Relaxed surfaces of AlTaO4 (P2/c)

Miller indices refer to the conventional cell with roughly a = 4.5 Å, b = 5.5 Å, c = 4.9 Å, beta = 90.3°. A slab's termination, or an adsorbate's site, needn't be the most stable one. Unless it was free, the lattice is the bulk crystal's, which may come from another functional.

A (010) slab (4 Al, 16 O and 4 Ta atoms), relaxed in r2SCAN:
24
Lattice="4.5241 0 0 0.1187 4.8809 0 0 0 24.6051" pbc="T T F"
O 3.394 2.597 7.455
O 1.308 4.724 7.455
Al 2.292 1.22 7.996
Ta 0.089 3.661 8.454
O 3.472 0.365 8.973
O 1.111 2.075 8.973
O 3.537 2.846 10.201
O 1.165 4.475 10.201
Ta 0.03 1.22 10.62
Al 2.351 3.661 11.424
O 3.28 0.347 11.721
O 1.303 2.093 11.721
O 3.34 2.788 12.884
O 1.362 4.533 12.884
Al 2.292 1.22 13.181
Ta 0.089 3.661 13.986
O 3.478 0.406 14.404
O 1.106 2.035 14.404
O 3.532 2.806 15.632
O 1.17 4.516 15.632
Ta 0.03 1.22 16.151
Al 2.351 3.661 16.609
O 3.335 0.157 17.15
O 1.248 2.284 17.15
